Relaxed point defects in Li6CdGe3Te2S8 (C2)

Each is one defect in a periodic cell, named by the atoms that it adds and removes. Nearby atoms may have rearranged, and its site needn't be the most stable one. Unless it was free, the lattice is the bulk crystal's, which may come from another functional.

S in place of one Cd atom (Cd2Ge9Li18S25Te6, charge +1, atomic moments summing to 0.6 μB), loosely relaxed in r2SCAN:
60
Lattice="6.1872 -8.6326 0.0012 6.1872 8.6326 0.0012 -0.0632 0 12.6009" pbc="T T T"
Ge 6.184 -3.125 0.003
Ge 6.188 2.622 0.003
Ge 6.185 8.349 0.004
S 10.554 -1.376 0.529
S 4.398 -4.252 0.579
S 4.392 1.51 0.586
Li 8.964 0.329 1.243
Li 2.799 -2.577 1.321
Li 2.754 3.181 1.258
Te 6.742 -7.216 1.935
Te 6.795 -1.436 1.913
Te 6.797 4.29 1.92
Li 4.608 5.895 2.485
Li 4.624 -5.462 2.641
Li 4.667 0.272 2.593
S 9.18 -4.264 3.346
S 9.172 1.533 3.327
S 3.003 -1.292 3.418
Ge 1.096 -0.31 3.784
Ge 7.458 -3.023 3.897
Ge 7.402 2.693 3.898
S 5.553 7.091 4.348
S 5.649 -4.159 4.379
S 5.592 1.501 4.429
Li 9.827 -0.151 4.867
Li 3.692 -2.944 5.086
Li 3.65 2.857 5.085
S 8.092 -1.645 5.545
S 8.086 4.069 5.525
S 1.61 1.001 5.647
S 6.16 -6.541 6.306
Cd 6.153 -0.182 6.304
Cd 6.156 5.509 6.306
S 10.704 1.008 6.963
S 4.211 -1.643 7.058
S 4.223 4.071 7.077
Li 8.616 -2.943 7.517
Li 8.656 2.856 7.519
Li 2.48 -0.15 7.742
S 6.657 -4.154 8.227
S 6.712 1.502 8.178
S 6.756 7.092 8.264
Ge 4.847 -3.019 8.706
Ge 4.903 2.697 8.704
Ge 11.214 -0.306 8.824
S 9.306 -1.288 9.182
S 3.125 -4.261 9.256
S 3.132 1.538 9.278
Li 7.679 -5.461 9.963
Li 7.639 0.272 10.014
Li 7.701 5.898 10.126
Te 5.565 -7.215 10.675
Te 5.508 -1.431 10.694
Te 5.511 4.289 10.685
Li 9.509 -2.575 11.279
Li 9.55 3.183 11.339
Li 3.338 0.335 11.36
S 7.908 -4.247 12.022
S 7.921 1.514 12.017
S 1.755 -1.37 12.079

S in place of one Ge atom (Cd3Ge8Li18S25Te6, charge +2), relaxed in r2SCAN:
60
Lattice="6.1872 -8.6326 0.0012 6.1872 8.6326 0.0012 -0.0632 0 12.6009" pbc="T T T"
S 4.581 -4.12 0.411
S 10.589 -1.439 0.607
S 4.3 1.628 0.566
Li 2.671 3.32 1.194
Li 2.801 -2.526 1.275
Li 9.087 0.344 1.279
Te 6.885 -7.293 1.896
Te 6.872 4.243 1.926
Li 4.978 -5.354 2.517
Te 6.702 -0.859 2.464
Li 4.154 0.447 2.597
Li 4.746 5.984 2.61
S 9.095 -4.048 3.22
S 9.599 1.617 3.254
S 2.986 -1.433 3.407
Ge 7.752 2.624 3.764
Ge 1.222 -0.246 3.925
Ge 7.457 -2.87 4.088
S 6.139 0.902 4.091
S 5.678 -4.15 4.44
S 5.614 7.206 4.434
Li 9.915 -0.049 5.034
Li 3.299 3.02 4.996
Li 3.619 -3.035 5.095
S 1.879 1.175 5.527
S 8.028 3.908 5.551
S 8.254 -1.724 5.799
Cd 6.104 -5.972 6.249
Cd 6.126 5.507 6.29
Cd 6.257 -0.395 6.533
S 4.223 3.954 7.009
S 4.192 -1.737 7.085
S 10.404 1.168 7.058
Li 2.391 -0.099 7.55
Li 8.605 2.704 7.589
Li 8.676 -3.103 7.713
S 6.627 -4.34 8.182
S 6.629 1.421 8.23
S 6.651 7.191 8.166
Ge 4.8 -3.19 8.664
Ge 11.043 -0.236 8.672
Ge 4.804 2.61 8.7
S 9.277 -1.384 9.27
S 3.066 1.428 9.29
S 9.217 4.331 9.271
Li 7.557 -5.644 9.944
Li 7.716 0.243 10.03
Li 7.598 5.96 9.981
Te 5.479 -1.489 10.589
Te 5.456 4.258 10.633
Te 5.486 -7.296 10.678
Li 9.581 -2.523 11.326
Li 9.533 3.094 11.297
Li 3.289 0.287 11.406
S 7.748 -4.137 11.894
S 1.721 -1.459 12.009
S 7.889 1.462 12.057
S 6.155 -3.02 12.497
Ge 6.105 2.623 12.575
Ge 6.125 8.304 12.589

S in place of one Ge atom (Cd3Ge8Li18S25Te6, charge +1, atomic moments summing to 0.6 μB), loosely relaxed in r2SCAN:
60
Lattice="6.1872 -8.6326 0.0012 6.1872 8.6326 0.0012 -0.0632 0 12.6009" pbc="T T T"
S 6.286 -3.099 0.18
S 4.341 1.562 0.506
S 4.611 -4.198 0.605
S 10.589 -1.43 0.602
Li 2.831 -2.557 1.249
Li 8.993 0.294 1.233
Li 2.769 3.234 1.296
Te 6.889 -7.283 1.912
Te 6.862 4.221 1.902
Te 6.634 -1.064 2.337
Li 4.941 -5.461 2.615
Li 4.178 0.423 2.559
Li 4.745 5.977 2.599
S 9.522 1.532 3.236
S 9.156 -4.094 3.297
S 2.972 -1.433 3.379
Ge 7.683 2.565 3.746
Ge 1.219 -0.245 3.926
S 6.083 0.898 4.045
Ge 7.459 -2.926 4.07
S 5.611 7.202 4.432
S 5.703 -4.223 4.479
Li 3.631 -3.073 5.023
Li 9.9 -0.064 5.05
Li 3.392 2.938 5.026
S 1.878 1.162 5.541
S 8.03 3.896 5.499
S 8.2 -1.705 5.763
Cd 6.157 5.51 6.28
Cd 6.156 -5.952 6.361
Cd 6.183 -0.339 6.458
S 4.156 -1.746 6.966
S 4.213 4.023 6.992
S 10.417 1.174 7.068
Li 2.426 -0.108 7.554
Li 8.634 2.765 7.58
Li 8.646 -3.056 7.691
S 6.616 1.497 8.14
S 6.618 -4.271 8.234
S 6.66 7.199 8.166
Ge 4.797 -3.05 8.679
Ge 11.051 -0.229 8.688
Ge 4.789 2.658 8.667
S 3.003 1.536 9.235
S 3.056 -4.25 9.259
S 9.282 -1.371 9.282
Li 7.565 -5.501 10.043
Li 7.651 0.256 9.951
Li 7.603 5.961 9.986
Te 5.44 -1.321 10.475
Te 5.444 4.278 10.625
Te 5.511 -7.267 10.682
Li 3.297 0.277 11.291
Li 9.593 3.201 11.326
Li 9.515 -2.545 11.353
S 1.723 -1.443 12.009
S 7.933 1.507 11.984
S 7.818 -4.202 12.131
Ge 6.123 2.609 12.534
Ge 6.127 8.317 12.592

Te in place of one Li atom (Cd3Ge9Li17S24Te7, charge +1), relaxed in r2SCAN:
60
Lattice="6.1872 -8.6326 0.0012 6.1872 8.6326 0.0012 -0.0632 0 12.6009" pbc="T T T"
Ge 6.131 8.442 0.031
S 4.263 -3.968 0.143
S 10.585 -1.383 0.625
S 4.3 1.585 0.65
Li 2.871 -2.291 1.242
Li 8.868 0.228 1.15
Li 2.723 3.312 1.333
Te 7.174 4.027 1.905
Te 6.626 -7.091 2.005
Te 6.778 -1.466 1.959
Te 10.047 2.82 1.972
Li 4.676 0.289 2.609
Li 4.816 6.057 2.613
S 2.992 -1.236 3.349
S 9.364 -4.145 3.365
S 8.893 1.046 3.568
Ge 7.557 -3.043 3.971
Ge 1.232 -0.13 4.028
Ge 7.342 2.532 4.103
S 5.811 -4.306 4.352
S 5.466 1.489 4.509
S 5.698 7.197 4.485
Li 3.778 -3.035 4.905
Li 3.602 2.891 5.106
Li 9.982 -0.22 5.293
S 8.083 -1.67 5.649
S 1.882 1.233 5.64
S 8.128 4.011 5.551
Cd 6.147 -5.854 6.345
Cd 6.076 -0.25 6.337
Cd 6.234 5.535 6.41
S 4.155 -1.755 6.992
S 10.451 1.218 7.113
S 4.228 4.121 7.091
Li 8.598 -2.959 7.637
Li 2.458 -0.092 7.599
Li 8.632 2.774 7.575
S 6.636 1.515 8.124
S 6.619 -4.248 8.265
S 6.696 7.255 8.261
Ge 4.783 -3.068 8.691
Ge 11.073 -0.18 8.741
Ge 4.847 2.705 8.699
S 2.993 -4.213 9.214
S 9.322 -1.365 9.297
S 3.09 1.537 9.271
Li 7.61 0.187 9.818
Li 7.637 -5.509 10.029
Li 7.644 6.035 10.092
Te 5.488 -1.375 10.581
Te 5.483 -7.168 10.698
Te 5.516 4.294 10.695
Li 9.406 3.037 11.17
Li 9.577 -2.568 11.361
Li 3.346 0.375 11.366
S 7.765 1.327 11.878
S 7.925 -4.224 12.025
S 1.698 -1.261 12.068
Ge 6.192 -3.004 12.516
Ge 6.076 2.529 12.53

Te in place of one Li atom (Cd3Ge9Li17S24Te7, charge +3), loosely relaxed in r2SCAN:
60
Lattice="6.1872 -8.6326 0.0012 6.1872 8.6326 0.0012 -0.0632 0 12.6009" pbc="T T T"
Ge 5.962 -3.05 0.103
S 4.489 1.104 0.427
S 4.242 -4.249 0.616
S 10.708 -1.202 0.665
Li 9.002 0.401 1.245
Te 2.949 3.159 1.241
Li 2.537 -2.634 1.301
Te 6.831 -7.16 1.892
Te 6.599 4.139 1.921
Te 6.865 -1.462 1.957
Li 4.714 6.13 2.631
Li 4.553 -5.387 2.655
Li 4.748 0.115 2.666
S 3.055 -1.407 3.306
S 9.219 1.531 3.311
S 9.187 -4.131 3.48
Ge 7.434 2.643 3.931
Ge 7.3 -2.997 4.02
Ge 1.393 -0.224 4.02
S 5.653 1.413 4.425
S 5.705 7.326 4.407
S 5.606 -4.303 4.465
Li 9.876 -0.042 5.016
Li 3.665 -2.964 5.081
Li 3.792 2.755 5.133
S 8.057 4.071 5.512
S 8.099 -1.67 5.587
S 1.953 1.231 5.566
Cd 6.173 5.57 6.33
Cd 6.145 -6.002 6.371
Cd 6.147 -0.19 6.386
S 10.381 1.163 7.036
S 4.235 -1.71 7.073
S 4.218 4.107 7.051
Li 2.449 -0.118 7.549
Li 8.609 2.803 7.528
Li 8.61 -2.963 7.599
S 6.666 -4.294 8.191
S 6.651 1.521 8.216
S 6.685 7.236 8.191
Ge 11.05 -0.221 8.646
Ge 4.83 -3.141 8.673
Ge 4.817 2.682 8.658
S 3.061 1.502 9.201
S 3.068 -4.279 9.262
S 9.32 -1.394 9.289
Li 7.654 -5.564 9.937
Li 7.736 0.268 9.927
Li 7.569 5.906 9.976
Te 5.507 -7.182 10.593
Te 5.64 -1.541 10.622
Te 5.381 4.223 10.724
Li 3.393 0.094 11.064
Li 9.523 3.172 11.314
Li 9.558 -2.39 11.44
S 7.801 -4.192 12.048
S 1.781 -1.428 11.963
S 7.951 1.444 11.979
Ge 6.215 8.387 12.387
Ge 6.148 2.51 12.515

Te in place of one Li atom (Cd3Ge9Li17S24Te7, charge -1), loosely relaxed in r2SCAN:
60
Lattice="6.1872 -8.6326 0.0012 6.1872 8.6326 0.0012 -0.0632 0 12.6009" pbc="T T T"
Ge 6.215 8.405 0.041
S 4.38 -4.213 0.508
S 4.68 1.049 0.463
S 10.625 -1.341 0.633
Te 8.871 -4.388 1.239
Li 2.707 -2.618 1.236
Li 8.958 0.276 1.287
Te 7.031 -7.254 1.931
Te 6.795 4.171 1.914
Te 6.892 -1.565 1.996
Li 4.865 -5.524 2.491
Li 4.706 0.092 2.634
Li 4.706 5.925 2.558
S 3.013 -1.471 3.335
S 9.319 1.523 3.346
S 9.376 -4.128 3.828
Ge 1.246 -0.28 3.891
Ge 7.512 2.64 3.899
Ge 7.501 -2.979 4.135
S 5.706 -4.293 4.417
S 5.696 1.424 4.382
S 5.615 7.162 4.405
Li 3.685 -3.066 4.98
Li 9.866 -0.125 5.057
Li 3.715 2.606 5.171
S 1.877 1.083 5.577
S 8.067 4.019 5.565
S 8.063 -1.598 5.809
Cd 6.148 -6.005 6.253
Cd 6.118 5.522 6.293
Cd 6.069 -0.159 6.367
S 4.145 -1.721 6.929
S 10.411 1.151 7.059
S 4.211 4.028 7.1
Li 2.396 -0.156 7.575
Li 8.609 2.742 7.555
Li 8.614 -2.991 7.686
S 6.585 -4.272 8.109
S 6.638 1.482 8.242
S 6.629 7.183 8.217
Ge 4.777 -3.065 8.608
Ge 11.04 -0.205 8.722
Ge 4.832 2.676 8.755
S 3.027 -4.253 9.194
S 3.036 1.507 9.228
S 9.298 -1.373 9.335
Li 7.53 -5.585 9.837
Li 7.594 0.172 10.044
Li 7.578 5.931 10.03
Te 5.282 -1.355 10.493
Te 5.517 -7.217 10.664
Te 5.482 4.2 10.752
Li 3.191 0.352 11.316
Li 9.578 3.223 11.267
Li 9.648 -2.51 11.399
S 7.723 -3.955 11.538
S 1.704 -1.404 11.995
S 8.08 1.496 11.976
Ge 5.975 -2.922 12.462
Ge 6.198 2.434 12.592

Te in place of one Li atom (Cd3Ge9Li17S24Te7, charge -3), loosely relaxed in r2SCAN:
60
Lattice="6.1872 -8.6326 0.0012 6.1872 8.6326 0.0012 -0.0632 0 12.6009" pbc="T T T"
S 4.645 -4.219 0.637
S 10.712 -1.236 0.567
S 4.529 1.541 0.571
Li 2.935 -2.556 1.026
Li 9.096 0.491 1.32
Li 2.977 3.261 1.26
Te 7.047 4.434 1.616
Te 7.026 -7.132 1.882
Te 7.01 -1.351 1.855
Li 4.915 5.941 2.456
Li 4.619 0.083 2.564
S 2.896 -1.517 3.253
Te 10.118 2.098 3.266
S 3.194 4.475 3.354
Ge 1.23 -0.217 3.834
S 7.897 1.294 3.782
Ge 7.618 -2.952 3.911
S 5.775 -4.088 4.189
Ge 6.465 3.077 4.249
S 5.591 7.243 4.354
S 4.946 1.087 4.617
Li 3.669 -3.032 4.999
Li 9.84 0.003 5.046
Li 3.418 2.768 5.092
S 1.628 1.176 5.547
S 8.201 -1.695 5.676
S 8.109 4.174 5.781
Cd 5.76 -5.963 5.913
Cd 6.143 -0.293 6.251
Cd 6.194 5.645 6.298
S 4.176 4.119 7.014
S 4.193 -1.765 7.1
S 10.25 1.189 7.16
Li 2.441 -0.051 7.488
Li 8.55 -3.011 7.656
Li 8.537 2.902 7.685
S 6.55 -4.394 8.07
S 6.63 1.465 8.132
S 6.635 7.32 8.206
Ge 4.846 2.71 8.604
Ge 4.844 -3.132 8.723
Ge 11.018 -0.144 8.755
S 3.097 1.526 9.213
S 9.306 -1.383 9.357
S 3.108 -4.253 9.456
Li 7.652 -5.487 9.921
Li 7.674 0.276 9.933
Li 7.632 6.018 9.964
Te 5.634 -1.466 10.609
Te 5.568 4.245 10.582
Te 5.538 -7.135 10.689
Li 3.538 0.394 11.289
Li 9.732 -2.564 11.396
Li 9.623 3.228 11.54
S 8.098 -4.241 11.945
S 1.873 -1.237 11.855
S 8.012 1.468 11.951
Ge 6.305 -3.113 12.589
Ge 0.096 -0.161 12.581
Ge 6.271 2.665 12.575

Te in place of one Li atom (Cd3Ge9Li17S24Te7, charge +2, atomic moments summing to 0.6 μB), loosely relaxed in r2SCAN:
60
Lattice="6.1872 -8.6326 0.0012 6.1872 8.6326 0.0012 -0.0632 0 12.6009" pbc="T T T"
Ge 5.993 -3.056 0.086
S 4.519 1.25 0.435
S 4.283 -4.268 0.62
S 10.595 -1.37 0.579
Te 3.11 3.379 1.181
Li 2.629 -2.607 1.3
Li 9.01 0.325 1.251
Te 6.708 -7.272 1.946
Te 6.72 4.196 1.939
Te 6.808 -1.44 1.956
Li 4.589 -5.478 2.646
Li 4.662 0.158 2.641
Li 4.746 6.139 2.61
S 3.016 -1.399 3.328
S 9.212 1.48 3.334
S 9.27 -4.033 3.518
Ge 7.444 2.627 3.923
Ge 7.338 -2.978 4.002
Ge 1.298 -0.213 3.953
S 5.639 -4.298 4.434
S 5.627 1.439 4.405
S 5.667 7.26 4.45
Li 3.659 -2.982 5.049
Li 9.878 -0.074 5.057
Li 3.734 2.76 5.1
S 1.921 1.209 5.542
S 8.064 4.034 5.532
S 8.053 -1.646 5.61
Cd 6.173 5.548 6.338
Cd 6.174 -5.973 6.358
Cd 6.096 -0.178 6.357
S 10.415 1.19 7.047
S 4.208 -1.723 7.056
S 4.217 4.073 7.053
Li 2.431 -0.106 7.531
Li 8.611 -2.976 7.577
Li 8.622 2.789 7.553
S 6.662 -4.283 8.218
S 6.656 1.491 8.207
S 6.684 7.231 8.204
Ge 4.827 -3.116 8.679
Ge 11.054 -0.212 8.655
Ge 4.834 2.664 8.668
S 9.297 -1.377 9.238
S 3.077 1.485 9.22
S 3.072 -4.268 9.271
Li 7.638 -5.599 9.955
Li 7.699 0.239 9.95
Li 7.609 5.949 10
Te 5.512 -7.24 10.642
Te 5.552 -1.501 10.64
Te 5.462 4.238 10.67
Li 3.323 0.145 11.165
Li 9.555 -2.468 11.318
Li 9.583 3.161 11.305
S 7.823 -4.147 11.976
S 1.735 -1.432 12.014
S 8.003 1.455 11.976
Ge 6.231 2.572 12.524
Ge 6.139 8.34 12.525

Te in place of one Li atom (Cd3Ge9Li17S24Te7, charge -2, atomic moments summing to 0.6 μB), loosely relaxed in r2SCAN:
60
Lattice="6.1872 -8.6326 0.0012 6.1872 8.6326 0.0012 -0.0632 0 12.6009" pbc="T T T"
S 10.693 -1.267 0.538
S 4.49 1.551 0.544
S 4.586 -4.25 0.617
Li 2.906 -2.605 1.187
Li 9.081 0.428 1.228
Li 2.977 3.32 1.244
Te 6.91 4.386 1.738
Te 6.953 -1.36 1.837
Te 7.067 -7.154 1.895
Li 4.818 6.014 2.475
Li 4.658 0.199 2.572
Te 10.271 1.926 3.145
S 3.025 -1.44 3.333
S 9.345 -4.109 3.356
S 8.052 1.172 3.737
Ge 7.565 -2.93 3.912
Ge 1.286 -0.217 3.869
S 5.764 -4.137 4.178
Ge 6.73 2.941 4.175
S 5.671 7.194 4.366
S 5.027 1.374 4.594
Li 3.68 -3.093 4.966
Li 9.921 -0.072 5.075
Li 3.338 2.884 5.124
S 1.694 1.165 5.582
S 8.128 -1.659 5.669
S 8.06 4.11 5.744
Cd 5.858 -5.937 5.972
Cd 6.07 -0.231 6.226
Cd 6.174 5.635 6.345
S 4.162 -1.764 7.035
S 4.172 4.145 7.047
S 10.306 1.191 7.128
Li 2.43 -0.07 7.535
Li 8.539 -2.969 7.65
Li 8.556 2.829 7.673
S 6.565 -4.361 8.074
S 6.603 1.468 8.133
S 6.643 7.298 8.234
Ge 4.828 2.716 8.633
Ge 4.843 -3.1 8.686
Ge 11.027 -0.141 8.754
S 3.079 1.535 9.231
S 9.288 -1.345 9.335
S 3.101 -4.242 9.375
Li 7.645 -5.467 9.93
Li 7.642 0.283 9.946
Li 7.647 6.011 9.998
Te 5.593 -1.453 10.597
Te 5.545 4.282 10.596
Te 5.56 -7.152 10.692
Li 3.485 0.344 11.296
Li 9.671 -2.553 11.363
Li 9.639 3.236 11.455
S 1.858 -1.322 11.948
S 8 1.524 11.939
S 8.043 -4.225 11.952
Ge 6.231 -3.119 12.577
Ge 0.088 -0.193 12.596
Ge 6.229 2.668 12.554

Te in place of one Cd atom (Cd2Ge9Li18S24Te7, charge +1, atomic moments summing to 0.6 μB), loosely relaxed in r2SCAN:
60
Lattice="6.1872 -8.6326 0.0012 6.1872 8.6326 0.0012 -0.0632 0 12.6009" pbc="T T T"
Ge 6.184 -3.151 0.003
Ge 6.185 8.337 0.001
S 4.421 -4.291 0.609
S 10.574 -1.39 0.586
S 4.385 1.489 0.592
Li 2.776 -2.637 1.203
Li 9.009 0.339 1.25
Li 2.783 3.191 1.245
Te 6.828 -7.272 1.91
Te 6.844 -1.431 1.89
Te 6.84 4.25 1.914
Li 4.745 5.953 2.544
Li 4.723 -5.531 2.633
Li 4.674 0.209 2.582
S 9.294 -4.214 3.313
S 3.071 -1.46 3.283
S 9.262 1.513 3.35
Ge 1.267 -0.332 3.771
Ge 7.609 -2.948 3.867
Ge 7.479 2.666 3.9
S 5.798 -4.17 4.397
S 5.666 1.461 4.385
S 5.655 7.17 4.384
Li 9.936 -0.069 5.026
Li 3.733 2.803 5.006
Li 3.68 -2.982 5.061
S 1.896 1.084 5.416
S 8.147 -1.626 5.577
S 8.101 4.035 5.56
Te 6.178 -5.979 6.328
Cd 6.154 -0.178 6.304
Cd 6.151 5.508 6.3
S 4.161 -1.626 7.029
S 4.203 4.035 7.043
S 10.428 1.104 7.18
Li 8.63 -2.976 7.546
Li 2.375 -0.071 7.573
Li 8.576 2.811 7.597
S 6.516 -4.148 8.231
S 6.64 1.466 8.219
S 6.651 7.174 8.215
Ge 4.697 -2.935 8.748
Ge 4.825 2.667 8.704
Ge 11.048 -0.317 8.833
S 3.016 -4.21 9.293
S 9.236 -1.438 9.308
S 3.041 1.515 9.25
Li 7.589 -5.524 9.978
Li 7.623 0.215 10.023
Li 7.557 5.954 10.054
Te 5.478 -7.257 10.701
Te 5.451 -1.418 10.727
Te 5.462 4.254 10.685
Li 9.526 -2.627 11.388
Li 3.288 0.347 11.356
Li 9.519 3.195 11.36
S 7.888 -4.284 11.998
S 1.732 -1.39 12.012
S 7.922 1.489 12.012
Ge 6.121 2.588 12.6

Te in place of one Ge atom (Cd3Ge8Li18S24Te7, charge +2), loosely relaxed in r2SCAN:
60
Lattice="6.1872 -8.6326 0.0012 6.1872 8.6326 0.0012 -0.0632 0 12.6009" pbc="T T T"
Te 6.195 -2.987 0.003
Ge 6.187 2.593 0
Ge 6.189 8.357 0.003
S 4.284 -4.199 0.626
S 10.594 -1.401 0.596
S 4.396 1.471 0.579
Li 9.076 0.355 1.22
Li 2.653 -2.471 1.319
Li 2.782 3.12 1.296
Te 6.813 -7.245 1.928
Te 6.854 4.235 1.928
Te 6.859 -1.308 2.139
Li 4.704 -5.589 2.648
Li 4.535 0.284 2.611
Li 4.721 5.991 2.602
S 9.245 -4.238 3.315
S 9.237 1.455 3.345
S 3.023 -1.369 3.373
Ge 1.258 -0.199 3.939
Ge 7.489 2.645 3.916
Ge 7.507 -3.13 4.014
S 5.659 -4.271 4.409
S 5.692 1.406 4.374
S 5.652 7.222 4.418
Li 3.654 -3.001 5.022
Li 3.716 2.754 5.007
Li 9.916 -0.097 5.068
S 1.905 1.2 5.549
S 8.111 -1.699 5.594
S 8.082 4.015 5.568
Cd 6.157 -5.972 6.302
Cd 6.156 -0.22 6.31
Cd 6.152 5.535 6.302
S 4.198 -1.701 7.017
S 4.222 4.01 7.031
S 10.408 1.199 7.052
Li 2.392 -0.098 7.534
Li 8.655 -3.001 7.583
Li 8.601 2.758 7.587
S 6.652 -4.275 8.198
S 6.629 1.424 8.225
S 6.657 7.22 8.186
Ge 4.8 -3.14 8.59
Ge 11.052 -0.199 8.664
Ge 4.823 2.646 8.684
S 9.286 -1.365 9.23
S 3.06 -4.243 9.287
S 3.08 1.448 9.257
Li 7.616 -5.594 9.955
Li 7.766 0.285 9.988
Li 7.589 5.992 10.003
Te 5.442 -1.319 10.468
Te 5.502 -7.246 10.676
Te 5.453 4.237 10.674
Li 9.663 -2.459 11.284
Li 9.533 3.115 11.301
Li 3.233 0.355 11.386
S 8.041 -4.192 11.969
S 1.719 -1.403 12.011
S 7.916 1.471 12.023

Te in place of one Ge atom (Cd3Ge8Li18S24Te7, charge +1, atomic moments summing to 0.7 μB), loosely relaxed in r2SCAN:
60
Lattice="6.1872 -8.6326 0.0012 6.1872 8.6326 0.0012 -0.0632 0 12.6009" pbc="T T T"
Te 6.194 -3.076 0.002
Ge 6.187 2.58 0
Ge 6.188 8.364 0.002
S 4.246 -4.325 0.623
S 10.589 -1.389 0.591
S 4.4 1.449 0.575
Li 2.67 -2.548 1.287
Li 9.05 0.348 1.261
Li 2.809 3.118 1.32
Te 6.807 -7.236 1.933
Te 6.802 4.241 1.934
Te 6.903 -1.282 2.229
Li 4.595 0.276 2.629
Li 4.698 5.994 2.599
Li 4.697 -5.575 2.655
S 3.018 -1.366 3.326
S 9.247 -4.229 3.352
S 9.233 1.486 3.375
Ge 1.261 -0.2 3.918
Ge 7.468 2.663 3.922
Ge 7.514 -3.085 4.03
S 5.677 -4.273 4.412
S 5.659 1.465 4.417
S 5.648 7.231 4.411
Li 3.668 -3.001 4.967
Li 3.695 2.785 5.041
Li 9.892 -0.102 5.078
S 1.899 1.191 5.543
S 8.083 4.054 5.552
S 8.127 -1.709 5.67
Cd 6.157 -5.964 6.302
Cd 6.156 -0.213 6.304
Cd 6.153 5.555 6.303
S 4.185 -1.71 6.939
S 10.413 1.19 7.06
S 4.225 4.05 7.051
Li 2.417 -0.104 7.524
Li 8.643 -3.002 7.638
Li 8.616 2.785 7.557
S 6.635 -4.275 8.192
S 6.655 1.469 8.187
S 6.662 7.231 8.193
Ge 4.796 -3.091 8.574
Ge 11.05 -0.198 8.686
Ge 4.843 2.661 8.68
S 3.06 -4.232 9.249
S 3.082 1.478 9.228
S 9.292 -1.363 9.276
Li 7.619 -5.582 9.944
Li 7.709 0.274 9.974
Li 7.612 5.993 10.004
Te 5.406 -1.295 10.385
Te 5.506 -7.234 10.673
Te 5.507 4.241 10.667
Li 9.645 -2.543 11.314
Li 3.26 0.348 11.345
Li 9.502 3.113 11.278
S 8.073 -4.324 11.968
S 1.723 -1.39 12.012
S 7.911 1.448 12.029

Li in place of one S atom (Cd3Ge9Li19S23Te6, charge +1), loosely relaxed in r2SCAN:
60
Lattice="6.1872 -8.6326 0.0012 6.1872 8.6326 0.0012 -0.0632 0 12.6009" pbc="T T T"
Ge 5.942 -3.756 0.111
S 10.544 -1.352 0.584
S 4.482 1.535 0.632
Li 9.514 2.811 0.88
Li 2.858 -2.067 1.228
Li 8.659 -0.019 1.26
Li 2.865 3.243 1.252
Te 6.998 4.394 1.809
Te 6.877 -7.164 1.899
Te 6.603 -1.721 1.894
Li 4.751 6.018 2.578
Li 4.839 0.301 2.659
S 9.201 1.554 3.097
Li 5.008 -5.949 3.377
S 9.286 -4.21 3.351
S 3.111 -1.218 3.384
Ge 7.501 2.797 3.831
Ge 7.519 -3.033 3.917
Ge 1.317 -0.093 3.939
S 5.767 1.575 4.44
S 5.709 7.307 4.375
S 5.718 -4.174 4.599
Li 9.922 -0.032 4.95
Li 3.741 2.842 5.047
Li 3.797 -2.797 5.089
S 8.176 4.181 5.426
S 8.195 -1.622 5.524
S 1.921 1.276 5.59
Cd 6.212 5.639 6.285
Cd 6.333 -0.106 6.373
Cd 6.236 -5.869 6.482
S 10.422 1.24 7.015
S 4.325 4.102 7.044
S 4.359 -1.541 7.094
Li 8.627 2.871 7.332
Li 8.67 -2.927 7.546
Li 2.481 -0.043 7.573
S 6.644 7.309 8.203
S 6.708 -4.191 8.31
S 6.81 1.555 8.327
Ge 4.865 -2.997 8.721
Ge 11.001 -0.157 8.677
Ge 4.934 2.738 8.701
S 3.003 -4.132 9.013
S 9.244 -1.321 9.273
S 3.185 1.55 9.25
Li 7.727 -5.519 10.047
Li 7.66 6.062 9.994
Li 7.376 -0.023 10.139
Li 8.95 2.465 10.141
Te 5.45 -7.129 10.63
Te 5.532 4.354 10.669
Te 5.323 -1.705 10.911
Li 3.404 0.398 11.345
Li 9.454 -2.576 11.355
S 7.945 -4.321 12.046
S 1.669 -1.224 11.964
S 7.945 1.495 12.051
Ge 6.139 2.684 12.57
Ge 6.029 8.462 12.58

Li in place of one S atom (Cd3Ge9Li19S23Te6, charge +3), loosely relaxed in r2SCAN:
60
Lattice="6.1872 -8.6326 0.0012 6.1872 8.6326 0.0012 -0.0632 0 12.6009" pbc="T T T"
Ge 6.175 8.444 0.06
S 10.603 -1.329 0.649
S 4.482 1.496 0.606
Li 8.996 0.349 1.25
Li 2.467 -2.206 1.442
Li 2.96 3.205 1.386
Te 6.9 -7.14 1.938
Te 6.944 4.242 1.875
Te 6.821 -1.455 2.085
Li 4.806 6.018 2.627
Li 4.618 0.38 2.681
Li 4.803 -5.754 2.991
S 9.208 1.437 3.383
S 3.17 4.415 3.429
S 3.08 -1.253 3.463
Ge 7.483 2.669 3.92
Ge 1.294 -0.093 3.998
Ge 7.606 -3.103 4.061
S 5.658 7.355 4.419
S 5.712 -4.189 4.488
S 5.701 1.472 4.485
Li 3.744 -2.88 5.11
Li 3.742 2.794 5.134
Li 9.887 -0.042 5.159
S 8.072 4.194 5.438
S 1.907 1.263 5.648
S 8.152 -1.687 5.676
Cd 6.098 5.625 6.251
Cd 6.17 -5.904 6.374
Cd 6.18 -0.237 6.381
S 4.257 4.091 7.115
S 4.228 -1.712 7.211
S 10.375 1.307 7.174
Li 8.437 2.956 7.344
Li 2.419 -0.052 7.623
Li 8.696 -2.903 7.716
S 6.618 7.273 8.215
S 6.709 -4.258 8.281
S 6.723 1.465 8.267
Ge 4.837 -3.212 8.723
Ge 4.908 2.709 8.731
Ge 11.073 -0.123 8.751
S 3.179 1.502 9.309
S 9.208 4.279 9.301
S 9.228 -1.162 9.38
Li 9.01 1.676 9.495
Li 7.736 -5.531 9.995
Li 7.652 6.048 9.983
Li 7.151 -0.019 10.146
Te 5.599 4.306 10.671
Te 5.554 -7.112 10.756
Te 5.162 -1.779 10.975
Li 9.83 -2.462 11.302
Li 3.184 0.535 11.459
Li 9.337 3.395 11.564
S 7.961 1.459 11.916
S 8.223 -4.244 12.031
S 1.709 -1.303 12.005
Ge 6.797 -2.794 12.579
Ge 6.179 2.612 12.564
